Relaxed structures from a DFT study of these cases:
- tricarbonyl(trimethylenemethane)ruthenium adsorbed on a full inhibitor layer of butyltrihydroxysilane (bound by Si(nBu)(OH)3 + H* → SiC4H11O2* + H2O; 2.8 per nm²) on amorphous SiO2 with 4.1 OH per nm²
- the reaction O-H* + Ru(tmm)(CO)3 → O-Ru(CO)3(tmm·H)* (Ru(tmm)(CO)3 = tricarbonyl(trimethylenemethane)ruthenium) at a full inhibitor layer of butyltrihydroxysilane (bound by Si(nBu)(OH)3 + H* → SiC4H11O2* + H2O; 2.8 per nm²) on amorphous SiO2 with 4.1 OH per nm²
- the reaction [C4H11O2Si]* + Ru(tmm)(CO)3 → [C4H11O2Si]Ru(tmm)(CO)2* + CO (Ru(tmm)(CO)3 = tricarbonyl(trimethylenemethane)ruthenium) at a full inhibitor layer of butyltrihydroxysilane (bound by Si(nBu)(OH)3 + H* → SiC4H11O2* + H2O; 2.8 per nm²) on amorphous SiO2 with 4.1 OH per nm²
- the reaction Ru(tmm)(CO)3 → Ru(tmm)(CO)2* + CO (Ru(tmm)(CO)3 = tricarbonyl(trimethylenemethane)ruthenium) at a full inhibitor layer of butyltrihydroxysilane (bound by Si(nBu)(OH)3 + H* → SiC4H11O2* + H2O; 2.8 per nm²) on amorphous SiO2 with 4.1 OH per nm²
- tricarbonyl(trimethylenemethane)ruthenium adsorbed on a full inhibitor layer of butyltrihydroxysilane (bound by Si(nBu)(OH)3 + H* → SiC4H11O2* + H2O; 2.8 per nm²), less one molecule per cell, on amorphous SiO2 with 4.1 OH per nm²
- the reaction O-H* + Ru(tmm)(CO)3 → O-Ru(CO)3(tmm·H)* (Ru(tmm)(CO)3 = tricarbonyl(trimethylenemethane)ruthenium) at a full inhibitor layer of butyltrihydroxysilane (bound by Si(nBu)(OH)3 + H* → SiC4H11O2* + H2O; 2.8 per nm²), less one molecule per cell, on amorphous SiO2 with 4.1 OH per nm²
- the reaction Ru(tmm)(CO)3 → Ru(tmm)(CO)2* + CO (Ru(tmm)(CO)3 = tricarbonyl(trimethylenemethane)ruthenium) at a full inhibitor layer of butyltrihydroxysilane (bound by Si(nBu)(OH)3 + H* → SiC4H11O2* + H2O; 2.8 per nm²), less one molecule per cell, on amorphous SiO2 with 4.1 OH per nm²
- the reaction [C4H11O2Si]* + Ru(tmm)(CO)3 → [C4H11O2Si]Ru(tmm)(CO)2* + CO (Ru(tmm)(CO)3 = tricarbonyl(trimethylenemethane)ruthenium) at a full inhibitor layer of butyltrihydroxysilane (bound by Si(nBu)(OH)3 + H* → SiC4H11O2* + H2O; 2.8 per nm²), less one molecule per cell, on amorphous SiO2 with 4.1 OH per nm²

They can include metastable forms and reference structures, such as a clean host or a free molecule. Learned potentials proposed many of the starting structures, and made any amorphous part.

A slab (C16H52O68Si33), relaxed in r2SCAN+rVV10 with the first 34 atoms held:
169
Lattice="12.0481 0 0 -0.1842 12.0409 0 0 0 30" pbc="T T F"
H 6.495 8.504 6
H 1.397 2.37 6.221
H 5.891 4.253 6.189
H 11.44 11.547 6.235
O 0.269 11.591 6.618
O 0.771 2.226 6.933
O 8.161 3.645 7.092
H 10.633 4.226 7.212
Si 6.606 3.958 7.436
Si 6.571 8.685 7.449
Si 0.771 0.764 7.654
O 7.192 10.182 7.744
H 2.94 4.14 7.884
Si 9.444 3.98 8.027
O 5.941 2.668 8.148
O 7.549 7.546 8.092
O 5.076 8.57 8.086
O 2.237 0.405 8.21
O 6.488 5.182 8.481
O 9.145 0.083 8.704
O 11.695 0.874 8.784
O 9.067 5.368 8.81
O 3.884 10.753 8.875
O 9.703 2.679 8.951
Si 7.654 6.183 8.968
Si 7.948 10.878 9.001
Si 3.326 0.06 9.346
Si 10.2 1.178 9.301
Si 4.285 9.267 9.312
O 8.806 9.659 9.647
O 2.968 8.441 9.835
O 6.863 11.426 10.101
O 5.329 9.28 10.562
O 2.308 11.819 10.685
Si 3.012 4.308 9.334
O 2.995 5.9 9.486
O 4.47 1.168 9.664
Si 5.363 2.52 9.67
O 4.384 3.753 9.984
O 1.804 3.613 10.163
O 7.323 6.465 10.517
Si 2.848 7.034 10.599
O 6.527 2.632 10.818
O 10.316 1.081 10.9
Si 9.207 9.485 11.209
O 1.409 6.82 11.325
O 10.69 10.036 11.436
O 11.723 3.255 11.52
O 4.138 7.038 11.593
Si 1.29 3.332 11.674
O 9.035 7.977 11.731
Si 7.098 11.479 11.705
O 9.039 3.168 11.848
Si 10.459 2.338 11.908
Si 4.982 8.398 11.93
Si 7.583 2.423 12.033
Si 7.687 7.093 11.954
Si 2.009 0.319 12.126
O 7.94 0.856 12.052
O 8.186 10.364 12.107
O 1.985 1.954 12.22
O 0.3 11.898 12.302
O 6.441 7.991 12.498
O 1.625 4.593 12.665
Si 11.459 10.631 12.723
O 5.853 11.297 12.718
Si 1.108 6.14 12.774
O 3.967 9.274 12.841
O 8.037 5.948 13.017
O 0.391 9.427 13.168
O 11.627 6.193 13.339
O 2.717 11.64 13.281
O 10.744 1.823 13.397
O 7.107 2.755 13.549
H 9.289 3.833 13.834
O 1.871 7.172 13.799
O 10.395 11.212 13.822
Si 3.356 10.285 13.944
Si 1.112 8.539 14.32
H 7.918 10.202 14.336
Si 5.948 11.267 14.373
Si 10.329 0.671 14.453
Si 8.461 5.74 14.568
O 9.214 4.289 14.68
O 4.816 6.769 14.748
O 8.782 0.97 14.794
H 3.855 6.78 14.832
O 6.22 0.73 14.923
Si 7.397 1.831 14.89
Si 11.242 6.608 14.901
O 2.269 9.515 14.884
O 7.131 10.297 14.882
O 4.54 10.719 14.935
O 9.639 6.783 15.014
O -0.12 8.06 15.254
O 7.186 5.867 15.506
O 11.257 0.812 15.734
H 2.258 1.339 15.755
O 11.899 5.531 15.905
Si 5.725 6.384 16.053
O 7.314 2.686 16.228
O 1.615 1.817 16.285
H 1.999 3.523 16.455
H 9.774 3.782 16.472
O 2.24 4.467 16.552
H 6.664 8.532 16.573
H 1.435 10.962 16.727
H 4.135 4.89 16.767
Si 0.331 0.968 16.907
O 5.068 5.137 16.89
O 1.955 6.936 16.89
H 4.212 8.869 16.917
Si 1.096 5.539 17.003
C 6.074 7.816 17.157
H 9.805 10.125 17.206
H 9.341 0.498 17.277
O 9.62 3.388 17.345
H 11.856 10.657 17.265
H 1.68 7.68 17.434
C 0.669 11.316 17.429
H 7.541 11.905 17.44
Si 8.042 3.003 17.668
C 4.85 8.529 17.739
H 8.283 9.461 17.767
H 10.98 2.417 17.876
C 8.574 0.251 18.016
H 6.394 4.479 17.955
H 6.731 7.452 17.956
O 11.762 1.865 18.096
H 10.402 5.93 18.103
C 9.217 9.913 18.104
H 5.881 10.389 18.06
O 7.257 4.245 18.344
H 4.25 7.82 18.323
H 2.277 9.344 18.439
C 5.213 9.724 18.621
C 0.338 5.269 18.665
H 9.755 9.164 18.688
C 8.146 1.519 18.767
H 0.105 4.203 18.757
H 4.31 10.308 18.829
C 11.116 6.094 18.917
H 11.351 7.167 18.906
H 0.601 9.063 18.925
C 1.172 11.125 18.862
C 8.95 11.185 18.9
H 2.065 11.735 19.041
C 1.497 9.661 19.142
H 7.201 1.358 19.294
H 1.089 5.473 19.437
H 9.874 11.547 19.365
H 8.886 1.758 19.543
H 0.416 11.476 19.571
H 8.446 6.38 19.651
H 8.255 10.972 19.719
H 6.816 8.812 19.784
C 5.864 9.323 19.939
H 10.193 4.678 20.226
C 10.43 5.748 20.233
C 9.159 6.553 20.461
H 9.374 7.624 20.505
H 5.214 8.645 20.499
C 1.958 9.396 20.567
H 6.057 10.193 20.57
H 2.203 8.343 20.721
H 2.848 9.981 20.806
H 11.132 5.902 21.061
H 1.18 9.666 21.285
H 8.67 6.275 21.396

A slab (C23H58O71RuSi33), relaxed in r2SCAN+rVV10 with the first 34 atoms held:
186
Lattice="12.0481 0 0 -0.1842 12.0409 0 0 0 30" pbc="T T F"
H 6.495 8.504 6
H 1.397 2.37 6.221
H 5.891 4.253 6.189
H 11.44 11.547 6.236
O 0.269 11.591 6.618
O 0.771 2.226 6.933
O 8.161 3.645 7.092
H 10.633 4.226 7.212
Si 6.606 3.958 7.436
Si 6.571 8.685 7.449
Si 0.771 0.764 7.654
O 7.192 10.182 7.744
H 2.94 4.14 7.884
Si 9.444 3.98 8.027
O 5.941 2.668 8.148
O 7.549 7.546 8.092
O 5.076 8.57 8.086
O 2.237 0.405 8.21
O 6.488 5.182 8.481
O 9.145 0.083 8.704
O 11.695 0.874 8.784
O 9.067 5.368 8.81
O 3.884 10.753 8.875
O 9.703 2.679 8.951
Si 7.654 6.183 8.968
Si 7.948 10.878 9.001
Si 3.326 0.06 9.346
Si 10.2 1.178 9.301
Si 4.285 9.267 9.312
O 8.806 9.659 9.647
O 2.968 8.441 9.835
O 6.863 11.426 10.101
O 5.329 9.28 10.562
O 2.308 11.819 10.685
Si 3.009 4.313 9.335
O 3.017 5.907 9.494
O 4.474 1.164 9.66
Si 5.362 2.519 9.675
O 4.374 3.747 9.984
O 1.784 3.647 10.162
O 7.325 6.459 10.525
Si 2.838 7.037 10.604
O 6.528 2.643 10.821
O 10.317 1.078 10.901
Si 9.206 9.485 11.208
O 1.401 6.814 11.324
O 10.696 10.018 11.422
O 11.706 3.271 11.539
O 4.12 7.051 11.625
Si 1.275 3.345 11.672
O 9.019 7.982 11.739
Si 7.095 11.483 11.703
O 9.04 3.165 11.831
Si 10.455 2.333 11.915
Si 4.98 8.421 11.93
Si 7.583 2.433 12.036
Si 7.691 7.076 11.968
Si 1.996 0.323 12.119
O 7.922 0.862 12.061
O 8.189 10.372 12.102
O 1.946 1.953 12.185
O 0.291 11.891 12.294
O 6.418 7.954 12.518
O 1.623 4.598 12.674
Si 11.468 10.611 12.708
O 5.843 11.277 12.697
Si 1.107 6.149 12.786
O 3.975 9.27 12.866
O 8.084 5.95 13.038
O 0.414 9.415 13.133
O 2.723 11.649 13.256
O 10.727 1.8 13.404
O 11.63 6.187 13.362
H 4.554 6.021 13.462
O 7.186 2.776 13.576
C 4.222 2.614 13.714
O 1.874 7.184 13.799
O 10.393 11.175 13.804
H 9.253 3.701 13.896
Si 3.347 10.312 13.948
O 5.118 5.462 14.004
Si 1.122 8.555 14.319
H 7.939 10.235 14.318
Si 5.946 11.259 14.353
Si 10.332 0.623 14.451
Si 8.54 5.685 14.571
O 9.37 4.273 14.663
O 8.786 0.923 14.796
O 3.819 2.66 14.765
O 7.135 10.288 14.845
O 6.229 0.724 14.883
Si 7.418 1.8 14.889
Si 11.276 6.627 14.926
O 2.256 9.552 14.883
O 4.54 10.736 14.926
O 9.672 6.745 15.073
H 0.232 3.395 15.198
O 11.917 8.1 15.235
H 5.862 8.33 15.34
O 0.871 2.734 15.494
O 7.269 5.716 15.538
Si 5.632 5.927 15.482
H 4.2 7.895 15.747
O 11.241 0.724 15.756
O -0.038 5.587 15.925
C 5.25 7.662 15.955
H 2.151 0.06 16.209
O 7.316 2.643 16.23
H 2.016 3.86 16.195
Si 0.314 1.604 16.573
H 9.467 3.951 16.619
O 2.348 4.672 16.63
O 5.095 4.858 16.602
H 4.123 4.739 16.673
O 1.944 7.175 16.929
C 1.699 0.52 17.097
Si 1.178 5.733 17.068
H 10.096 10.237 17.127
H 9.437 0.569 17.28
H 6.344 9.899 17.306
H 7.656 11.896 17.327
C 5.545 7.913 17.443
H 8.528 9.503 17.449
O 9.339 3.622 17.522
H 4.608 9.844 17.476
H 2.429 9.973 17.478
H 2.491 1.113 17.569
H 1.732 7.848 17.583
H 0.157 10.954 17.631
H 6.098 4.328 17.745
H 6.517 7.481 17.719
H 10.833 2.748 17.819
Si 7.854 2.928 17.751
C 5.534 9.386 17.833
O 11.686 2.272 17.879
C 9.408 9.941 17.926
C 8.65 0.239 17.96
H 4.798 7.381 18.043
H 10.408 5.841 18.076
C 1.021 11.474 18.065
O 6.758 3.962 18.4
C 2.087 10.442 18.409
H 9.895 9.157 18.508
C 0.399 5.499 18.722
H 11.183 7.269 18.728
C 8.131 1.424 18.784
H 2.958 10.946 18.836
C 9.029 11.136 18.794
H 0.289 4.423 18.9
H 3.931 5.499 18.872
C 11.082 6.185 18.866
H 0.667 8.902 19.001
H 0.659 11.947 18.984
H 7.224 1.145 19.324
C 5.673 9.589 19.334
H 9.908 11.499 19.339
C 1.575 9.386 19.381
H 1.09 5.863 19.491
H 8.373 6.095 19.548
H 8.866 1.693 19.553
H 2.324 8.614 19.585
H 5.682 10.648 19.6
H 8.299 10.834 19.551
C 3.778 4.874 19.744
H 6.597 9.138 19.707
H 2.873 4.279 19.757
H 4.845 9.12 19.873
O 4.383 1.011 19.964
C 4.911 2.034 20.074
H 5.837 6.568 20.06
C 10.425 5.909 20.212
H 9.057 7.596 20.187
C 9.032 6.51 20.316
H 1.305 9.832 20.341
Ru 5.612 3.744 20.373
H 10.369 4.824 20.357
C 5.618 5.937 20.913
C 4.363 5.271 20.984
H 11.066 6.291 21.015
H 8.579 6.299 21.285
C 7.093 3.225 21.415
H 6.138 6.174 21.832
C 4.301 4.25 22.003
O 7.951 2.938 22.128
H 3.406 3.642 22.07
H 4.806 4.431 22.944

A slab (C22H58O70RuSi33), relaxed in r2SCAN+rVV10 with the first 34 atoms held:
184
Lattice="12.0481 0 0 -0.1842 12.0409 0 0 0 30" pbc="T T F"
H 6.495 8.504 6
H 1.397 2.37 6.221
H 5.891 4.253 6.189
H 11.44 11.547 6.236
O 0.269 11.591 6.618
O 0.771 2.226 6.933
O 8.161 3.645 7.092
H 10.633 4.226 7.212
Si 6.606 3.958 7.436
Si 6.571 8.685 7.449
Si 0.771 0.764 7.654
O 7.192 10.182 7.744
H 2.94 4.14 7.884
Si 9.444 3.98 8.027
O 5.941 2.668 8.148
O 7.549 7.546 8.092
O 5.076 8.57 8.086
O 2.237 0.405 8.21
O 6.488 5.182 8.481
O 9.145 0.083 8.704
O 11.695 0.874 8.784
O 9.067 5.368 8.81
O 3.884 10.753 8.875
O 9.703 2.679 8.951
Si 7.654 6.183 8.968
Si 7.948 10.878 9.001
Si 3.326 0.06 9.346
Si 10.2 1.178 9.301
Si 4.285 9.267 9.312
O 8.806 9.659 9.647
O 2.968 8.441 9.835
O 6.863 11.426 10.101
O 5.329 9.28 10.562
O 2.308 11.819 10.685
Si 3.01 4.313 9.335
O 3.016 5.907 9.488
O 4.474 1.165 9.661
Si 5.362 2.519 9.671
O 4.376 3.748 9.984
O 1.791 3.643 10.168
O 7.329 6.462 10.523
Si 2.838 7.035 10.601
O 6.524 2.643 10.82
O 10.318 1.076 10.901
Si 9.21 9.491 11.209
O 1.4 6.811 11.318
O 10.697 10.038 11.421
O 11.729 3.245 11.553
O 4.122 7.045 11.617
Si 1.298 3.337 11.683
O 9.026 7.986 11.738
Si 7.095 11.482 11.703
O 9.046 3.163 11.827
Si 10.46 2.328 11.917
Si 4.983 8.414 11.928
Si 7.587 2.435 12.03
Si 7.697 7.079 11.966
Si 2.013 0.328 12.126
O 7.922 0.863 12.055
O 8.19 10.374 12.102
O 2.004 1.961 12.2
O 0.3 11.914 12.305
O 6.422 7.954 12.515
O 1.625 4.601 12.679
Si 11.47 10.631 12.708
O 5.841 11.276 12.695
Si 1.1 6.15 12.78
O 3.974 9.258 12.867
O 8.089 5.946 13.028
O 0.41 9.431 13.136
O 11.621 6.185 13.349
O 2.732 11.636 13.255
O 10.714 1.808 13.414
H 4.521 5.963 13.449
O 7.16 2.78 13.559
O 1.863 7.187 13.792
O 10.388 11.187 13.804
H 9.253 3.682 13.895
Si 3.347 10.298 13.95
O 5.128 5.425 13.963
Si 1.111 8.556 14.316
H 7.948 10.274 14.348
Si 5.935 11.266 14.352
Si 10.305 0.63 14.454
Si 8.534 5.67 14.562
O 9.368 4.261 14.656
O 8.752 0.921 14.78
O 6.186 0.74 14.866
Si 7.384 1.806 14.875
Si 11.267 6.62 14.916
O 2.251 9.544 14.885
O 7.131 10.309 14.855
O 4.541 10.717 14.929
H 0.305 3.286 15.095
O 9.663 6.731 15.07
O 11.903 8.096 15.225
H 5.845 8.289 15.314
Si 5.618 5.884 15.45
O 0.932 2.66 15.477
O 7.257 5.687 15.52
H 4.182 7.854 15.714
O 11.201 0.737 15.769
O -0.043 5.579 15.909
C 5.23 7.62 15.925
O 7.303 2.64 16.222
H 1.991 3.83 16.197
H 1.93 12.035 16.221
Si 0.314 1.575 16.573
H 9.462 3.942 16.62
O 2.327 4.645 16.626
H 4.101 4.715 16.648
O 5.075 4.814 16.567
O 1.94 7.155 16.916
C 1.671 0.462 17.109
Si 1.165 5.717 17.057
H 10.062 10.219 17.137
H 9.4 0.542 17.268
H 6.326 9.851 17.269
H 7.622 11.865 17.349
C 5.52 7.869 17.415
O 9.33 3.606 17.52
H 8.519 9.46 17.516
H 4.591 9.804 17.455
H 2.404 9.93 17.492
H 2.472 1.048 17.574
H 1.756 7.818 17.589
Si 7.842 2.917 17.743
H 6.085 4.308 17.735
H 6.488 7.431 17.696
H 0.128 10.902 17.655
H 10.843 2.75 17.805
C 5.517 9.342 17.804
O 11.707 2.294 17.862
C 8.624 0.219 17.964
H 10.403 5.861 18.019
H 4.767 7.342 18.012
C 9.401 9.929 17.96
C 0.993 11.423 18.083
O 6.745 3.952 18.392
C 2.064 10.396 18.424
H 9.92 9.169 18.548
C 0.376 5.496 18.709
H 11.164 7.268 18.728
C 8.114 1.415 18.779
H 3.917 5.483 18.845
C 11.057 6.181 18.835
H 2.935 10.904 18.848
C 9.021 11.135 18.811
H 0.265 4.421 18.891
H 0.657 8.845 19.02
H 0.636 11.901 19.002
H 7.211 1.144 19.328
C 5.672 9.547 19.304
H 9.902 11.515 19.339
H 8.336 6.125 19.425
C 1.563 9.335 19.398
H 8.856 1.688 19.542
H 1.06 5.863 19.483
H 2.318 8.568 19.597
H 5.683 10.606 19.567
H 8.302 10.839 19.581
H 2.85 4.247 19.696
C 3.753 4.844 19.706
H 6.6 9.097 19.669
O 4.367 0.98 19.89
H 4.849 9.079 19.852
C 4.89 2.004 20.018
H 5.8 6.543 20.076
C 10.359 5.871 20.153
C 8.972 6.489 20.237
H 9.018 7.58 20.164
H 10.285 4.783 20.258
Ru 5.579 3.713 20.351
H 1.295 9.778 20.359
C 5.57 5.898 20.916
C 4.315 5.228 20.96
H 10.981 6.217 20.986
H 8.479 6.237 21.176
C 7.046 3.189 21.409
H 6.074 6.126 21.848
H 3.348 3.582 22.009
C 4.24 4.195 21.966
O 7.891 2.901 22.138
H 4.729 4.366 22.917

A slab (C19H48O69RuSi32), relaxed in r2SCAN+rVV10 with the first 34 atoms held:
169
Lattice="12.0481 0 0 -0.1842 12.0409 0 0 0 30" pbc="T T F"
H 6.495 8.504 6
H 1.397 2.37 6.221
H 5.891 4.253 6.189
H 11.44 11.547 6.236
O 0.269 11.591 6.618
O 0.771 2.226 6.933
O 8.161 3.645 7.092
H 10.633 4.226 7.212
Si 6.606 3.958 7.436
Si 6.571 8.685 7.449
Si 0.771 0.764 7.654
O 7.192 10.182 7.744
H 2.94 4.14 7.884
Si 9.444 3.98 8.027
O 5.941 2.668 8.148
O 7.549 7.546 8.092
O 5.076 8.57 8.086
O 2.237 0.405 8.21
O 6.488 5.182 8.481
O 9.145 0.083 8.704
O 11.695 0.874 8.784
O 9.067 5.368 8.81
O 3.884 10.753 8.875
O 9.703 2.679 8.951
Si 7.654 6.183 8.968
Si 7.948 10.878 9.001
Si 3.326 0.06 9.346
Si 10.2 1.178 9.301
Si 4.285 9.267 9.312
O 8.806 9.659 9.647
O 2.968 8.441 9.835
O 6.863 11.426 10.101
O 5.329 9.28 10.562
O 2.308 11.819 10.685
Si 3.029 4.302 9.335
O 3.026 5.896 9.49
O 4.472 1.165 9.662
Si 5.375 2.511 9.675
O 4.399 3.75 9.989
O 1.822 3.6 10.162
O 7.275 6.489 10.497
Si 2.845 7.029 10.597
O 6.537 2.612 10.826
O 10.331 1.077 10.898
Si 9.194 9.477 11.214
O 1.413 6.784 11.317
O 11.73 3.261 11.514
O 10.673 10.019 11.477
O 4.129 7.047 11.616
Si 1.297 3.317 11.668
O 9.008 7.964 11.716
Si 7.096 11.479 11.71
O 9.051 3.159 11.838
Si 10.472 2.333 11.908
Si 7.663 7.085 11.938
Si 4.973 8.425 11.93
Si 7.598 2.412 12.043
Si 1.997 0.29 12.133
O 7.962 0.844 12.063
O 8.161 10.343 12.105
O 1.956 1.928 12.233
O 0.305 11.832 12.329
O 6.404 7.958 12.526
O 1.669 4.564 12.669
O 5.85 11.31 12.724
Si 1.145 6.118 12.785
Si 11.428 10.6 12.781
O 3.98 9.27 12.878
O 7.99 5.902 12.952
O 0.289 9.361 13.272
O 2.724 11.619 13.269
O 10.765 1.815 13.389
H 4.753 5.867 13.358
O 11.68 6.12 13.368
O 7.142 2.741 13.562
H 9.311 3.881 13.739
O 1.913 7.172 13.772
O 10.374 11.224 13.863
Si 3.345 10.287 13.978
O 4.962 5.277 14.088
Si 1.111 8.485 14.364
Si 5.956 11.268 14.383
Si 10.392 0.695 14.497
Si 8.472 5.743 14.497
H 7.956 10.231 14.464
O 9.214 4.295 14.603
O 9.613 6.86 14.839
O 6.301 0.723 14.935
O 8.86 1.019 14.893
Si 7.458 1.849 14.917
H 1.449 3.063 14.87
Si 11.198 6.529 14.909
O 2.252 9.504 14.895
O 7.091 10.241 14.885
O 4.537 10.751 14.945
H 5.315 8.16 15.146
O -0.012 7.877 15.358
O 0.725 3.083 15.502
Si 5.562 5.833 15.504
O 7.212 5.871 15.463
O 11.416 0.809 15.717
H -0.051 4.544 15.727
H 2.618 0.797 15.775
O 11.515 5.368 15.968
C 5.002 7.518 15.979
H 3.909 7.569 16.015
O 7.296 2.737 16.238
H 5.366 3.807 16.411
Si 0.484 1.75 16.48
O 5.14 4.719 16.635
C 2.091 0.889 16.735
H 4.864 1.316 16.816
H 9.845 4.129 16.794
H 1.741 11.907 17.087
C 5.61 8.06 17.284
H 5.597 9.155 17.259
H 7.813 11.969 17.289
O 9.616 3.416 17.406
H 6.666 7.775 17.352
H 2.948 2.748 17.461
H 8.432 9.525 17.632
H 3.901 11.114 17.622
H 9.634 0.408 17.695
C 2.956 1.685 17.731
Si 8.049 3.015 17.698
C 4.407 1.218 17.806
H 1.015 5.538 17.792
O 9.401 6.565 17.785
O 11.965 2.254 17.896
H 11.085 2.684 17.893
H 6.493 4.611 17.963
C 8.642 0.229 18.125
H 10.082 9.974 18.074
H 0.77 7.941 18.23
H 5.447 11.546 18.338
C 4.391 11.825 18.291
O 7.25 4.219 18.424
H 4.951 1.897 18.472
H 4.814 6.494 18.542
C 4.872 7.588 18.532
H 3.836 7.942 18.487
C 9.069 9.835 18.465
C 10.167 6.411 18.624
H 2.495 1.626 18.722
C 8.107 1.514 18.765
C 1.12 5.378 18.857
C 8.548 11.111 19.11
H 7.102 1.341 19.165
H 1.401 4.379 19.168
H 9.101 9.013 19.181
C 0.866 7.736 19.29
H 3.968 11.695 19.291
H 7.558 10.929 19.543
H 8.724 1.778 19.633
C 1.434 6.487 19.699
C 5.534 8.083 19.809
H 5.589 9.175 19.822
H 6.555 7.699 19.893
H 0.975 8.598 19.938
H 9.196 11.401 19.944
Ru 11.442 6.215 20.026
C 10.776 4.524 20.622
H 4.984 7.765 20.696
O 10.404 3.49 20.944
C 1.37 6.223 21.102
C 10.51 7.328 21.273
H 1.675 5.249 21.463
H 1.482 7.047 21.796
O 9.98 8.011 22.022

A slab (C19H48O69RuSi32), relaxed in r2SCAN+rVV10 with the first 34 atoms held:
169
Lattice="12.0481 0 0 -0.1842 12.0409 0 0 0 30" pbc="T T F"
H 6.495 8.504 6
H 1.397 2.37 6.221
H 5.891 4.253 6.189
H 11.44 11.547 6.236
O 0.269 11.591 6.618
O 0.771 2.226 6.933
O 8.161 3.645 7.092
H 10.633 4.226 7.212
Si 6.606 3.958 7.436
Si 6.571 8.685 7.449
Si 0.771 0.764 7.654
O 7.192 10.182 7.744
H 2.94 4.14 7.884
Si 9.444 3.98 8.027
O 5.941 2.668 8.148
O 7.549 7.546 8.092
O 5.076 8.57 8.086
O 2.237 0.405 8.21
O 6.488 5.182 8.481
O 9.145 0.083 8.704
O 11.695 0.874 8.784
O 9.067 5.368 8.81
O 3.884 10.753 8.875
O 9.703 2.679 8.951
Si 7.654 6.183 8.968
Si 7.948 10.878 9.001
Si 3.326 0.06 9.346
Si 10.2 1.178 9.301
Si 4.285 9.267 9.312
O 8.806 9.659 9.647
O 2.968 8.441 9.835
O 6.863 11.426 10.101
O 5.329 9.28 10.562
O 2.308 11.819 10.685
Si 3.023 4.297 9.337
O 3.013 5.892 9.496
O 4.473 1.165 9.661
Si 5.373 2.513 9.675
O 4.398 3.752 9.988
O 1.821 3.587 10.16
O 7.273 6.49 10.497
Si 2.838 7.03 10.598
O 6.536 2.613 10.826
O 10.335 1.082 10.897
Si 9.196 9.479 11.214
O 1.403 6.801 11.318
O 11.735 3.271 11.521
O 10.676 10.013 11.486
O 4.123 7.047 11.616
Si 1.304 3.313 11.676
O 9.006 7.966 11.715
Si 7.097 11.481 11.71
O 9.051 3.163 11.836
Si 10.477 2.34 11.905
Si 7.659 7.092 11.934
Si 4.97 8.423 11.929
Si 7.6 2.412 12.039
Si 2 0.287 12.136
O 7.967 0.845 12.057
O 8.162 10.345 12.105
O 1.959 1.919 12.222
O 0.314 11.812 12.338
O 6.401 7.961 12.525
O 1.694 4.575 12.648
O 5.853 11.321 12.729
Si 1.153 6.114 12.78
Si 11.43 10.588 12.793
O 3.983 9.269 12.883
O 7.991 5.915 12.953
O 0.268 9.339 13.304
O 2.728 11.613 13.271
O 10.766 1.812 13.38
H 4.735 5.844 13.39
O 11.691 6.099 13.379
O 7.147 2.735 13.561
H 9.263 3.891 13.684
O 1.923 7.165 13.769
O 10.38 11.22 13.874
Si 3.347 10.285 13.982
O 4.979 5.251 14.106
Si 1.119 8.465 14.376
Si 5.958 11.275 14.387
Si 10.403 0.697 14.489
Si 8.477 5.743 14.491
H 7.958 10.244 14.461
O 9.218 4.295 14.56
O 6.311 0.727 14.949
O 8.869 1.011 14.887
Si 7.474 1.848 14.917
Si 11.202 6.498 14.915
O 9.619 6.854 14.868
O 2.255 9.494 14.9
O 7.094 10.245 14.884
O 4.539 10.753 14.949
H 5.187 8.104 15.111
O 0.755 3.039 15.432
O 0.015 7.827 15.381
H 1.639 3.422 15.475
Si 5.576 5.807 15.521
O 7.225 5.878 15.47
O 11.429 0.832 15.706
H 11.916 4.486 15.717
H 2.65 0.763 15.769
O 11.448 5.314 15.974
C 4.977 7.483 15.991
H 3.888 7.477 16.109
O 7.341 2.746 16.237
H 5.477 3.776 16.414
Si 0.519 1.74 16.462
O 5.197 4.671 16.648
C 2.127 0.878 16.727
H 4.911 1.265 16.834
H 9.965 4.191 16.833
O 2.21 5.292 16.852
H 1.769 11.908 17.109
H 6.738 7.973 17.155
C 5.654 8.118 17.214
H 5.495 9.202 17.186
H 7.986 0.013 17.253
H 3.019 2.743 17.405
O 9.697 3.438 17.381
H 8.455 9.644 17.431
H 9.643 0.472 17.592
C 2.996 1.689 17.709
Si 8.128 3.062 17.674
H 3.903 11.1 17.688
C 4.438 1.201 17.818
H 11.274 7.321 17.817
H 10.12 10.076 17.836
O -0.025 2.214 17.902
H 11.153 2.661 17.905
H 6.549 4.622 17.948
C 1.792 5.574 17.885
C 8.672 0.288 18.064
H 1.29 8.595 18.121
C 9.125 9.9 18.257
C 4.392 11.821 18.346
O 7.367 4.311 18.366
H 5.443 11.53 18.418
H 4.982 1.89 18.475
C 5.138 7.581 18.543
H 5.279 6.496 18.592
H 4.055 7.744 18.595
H 2.52 1.677 18.694
C 8.178 1.564 18.752
C 11.276 7.091 18.874
H 9.196 9.032 18.914
C 8.624 11.133 18.997
H 7.182 1.402 19.178
C 1.263 8.347 19.176
H 10.384 6.617 19.265
H 3.95 11.725 19.342
H 7.656 10.922 19.464
H 8.828 1.806 19.602
Ru 1.131 6.143 19.577
C 0.026 7.899 19.741
H 6.899 8.067 19.705
C 5.82 8.242 19.731
H 5.66 9.323 19.719
H 1.97 8.87 19.809
H 9.31 11.387 19.812
C 0.299 4.515 20.162
C 2.771 5.908 20.536
O 11.789 3.603 20.563
H 5.444 7.855 20.679
O 3.739 5.779 21.131
C 0.107 7.445 21.093
H 11.282 6.989 21.543
H 0.789 7.942 21.772
